Relaxed point defects in Ti3Si (P63/mmc)

Each is one defect in a periodic cell, named by the atoms that it adds and removes. Nearby atoms may have rearranged, and its site needn't be the most stable one. Unless it was free, the lattice is the bulk crystal's, which may come from another functional.

Pt in place of one Ti atom (PtSi12Ti35), relaxed in r2SCAN:
48
Lattice="8.4436 4.8749 0 -8.4436 4.8749 0 28.1454 0 9.0051" pbc="T T T"
Ti 4.264 0.793 1.124
Si -0.118 3.209 1.13
Pt 3.188 3.17 1.128
Si 5.712 3.199 1.122
Ti 8.501 3.188 1.122
Ti -1.276 5.673 1.13
Ti 1.511 5.686 1.132
Ti 6.953 5.665 1.124
Ti 4.235 5.752 1.122
Ti 9.872 5.897 1.132
Ti 5.588 8.053 1.132
Si 2.819 8.185 1.129
Ti 9.81 8.816 3.268
Si 8.473 1.602 3.356
Ti 11.257 1.752 3.388
Ti 6.955 4.02 3.38
Ti 15.495 4.035 3.406
Ti 4.216 4.082 3.368
Ti 9.882 4.102 3.368
Ti 12.609 4.097 3.402
Si 5.594 6.505 3.377
Ti 8.391 6.529 3.404
Si 11.262 6.511 3.398
Ti 14.089 6.548 3.403
Ti 18.344 0.832 5.636
Ti 19.704 3.191 5.605
Si 16.884 3.261 5.616
Si 22.498 3.262 5.624
Ti 15.532 5.732 5.61
Ti 18.246 5.678 5.61
Ti 21.164 5.704 5.646
Ti 23.878 5.719 5.612
Ti 16.909 8.064 5.616
Ti 14.05 3.202 5.671
Ti 12.631 5.684 5.668
Si 19.703 8.14 5.651
Ti 19.642 6.531 7.849
Si 25.3 1.629 7.877
Ti 22.508 1.749 7.876
Ti 18.214 4.032 7.866
Ti 26.751 4.046 7.866
Ti 21.137 4.094 7.894
Ti 23.867 4.084 7.862
Si 22.519 6.511 7.877
Ti 25.369 6.547 7.855
Si 28.172 6.48 7.9
Ti 23.923 8.953 7.881
Ti 29.512 3.939 8.001

Pt in place of one Si atom (PtSi11Ti36), relaxed in r2SCAN:
48
Lattice="8.4436 4.8749 0 -8.4436 4.8749 0 28.1454 0 9.0051" pbc="T T T"
Ti 4.184 0.839 1.128
Ti 2.848 3.195 1.127
Ti 8.448 3.204 1.128
Pt 0.005 3.253 1.127
Si 5.634 3.253 1.131
Ti -1.366 5.743 1.126
Ti 1.376 5.744 1.128
Ti 4.27 5.716 1.128
Ti 6.978 5.696 1.126
Ti 9.92 5.695 1.129
Si 2.82 8.127 1.124
Ti 5.608 8.07 1.129
Si 8.447 1.62 3.372
Ti 11.274 1.68 3.376
Ti 4.275 4.046 3.385
Ti 7 4.033 3.385
Ti 9.896 4.028 3.376
Ti 12.619 4.047 3.376
Ti 15.522 4.047 3.43
Si 5.643 6.507 3.372
Ti 8.446 6.544 3.43
Si 11.256 6.507 3.372
Ti 14.07 6.554 3.385
Ti 9.821 8.917 3.43
Ti 18.349 0.845 5.63
Ti 14.079 3.196 5.631
Ti 19.715 3.202 5.633
Si 16.893 3.253 5.645
Si 22.522 3.253 5.63
Ti 12.63 5.723 5.627
Ti 15.527 5.722 5.634
Ti 18.251 5.72 5.629
Ti 21.163 5.71 5.627
Ti 23.881 5.709 5.634
Ti 16.885 8.077 5.627
Si 19.707 8.128 5.614
Ti 26.777 4.042 7.829
Ti 29.519 4.047 7.83
Ti 19.711 6.544 7.83
Si 25.344 1.633 7.888
Ti 22.529 1.679 7.875
Ti 18.259 4.029 7.884
Ti 21.155 4.033 7.875
Ti 23.88 4.046 7.875
Si 22.514 6.506 7.889
Si 28.15 6.495 7.888
Ti 25.323 6.556 7.885
Ti 23.98 8.924 7.885
